Relaxed point defects in HfSc3As4 (Pm-3m)

Each is one defect in a periodic cell, named by the atoms that it adds and removes. Nearby atoms may have rearranged, and its site needn't be the most stable one. Unless it was free, the lattice is the bulk crystal's, which may come from another functional.

One interstitial H atom (As16HHf4Sc12), relaxed in r2SCAN with the lattice free:
33
Lattice="-5.4685 -5.4524 -5.4524 -5.4524 -5.4685 5.4524 -5.4364 5.4364 5.4364" pbc="T T T"
Sc -8.167 -5.491 -2.735
Sc -5.501 -2.735 -2.728
As -2.794 -2.698 -2.691
As -8.289 -0.116 -0.109
As -10.896 -8.23 -0.003
Hf -10.912 -5.501 0.013
As -8.184 -5.517 -0.003
Hf -5.459 -5.446 -0.026
Sc -8.203 -2.793 -0.032
As -5.483 -2.716 -0.002
Sc -2.757 -2.735 0.015
As -2.776 -0.009 -0.002
Hf -0.046 -0.033 -0.026
Hf -5.583 0.09 0.097
H -6.723 1.23 1.237
Sc -8.112 0.016 2.626
Sc -5.508 2.62 2.626
As -10.936 -5.478 2.743
Sc -8.21 -5.46 2.724
As -13.631 -2.782 2.719
Sc -10.906 -2.758 2.666
Sc -5.454 -2.793 2.717
As -8.178 -2.74 2.693
As -10.88 -0.026 2.682
As -2.752 2.686 2.693
As -5.377 -0.116 2.803
As -10.829 -2.672 5.344
Sc -8.151 -2.758 5.42
As -8.168 -0.026 5.395
As -5.467 2.675 5.395
Sc -13.564 -2.849 5.475
As -10.919 -0.081 8.135
Sc -8.187 -0.055 8.118
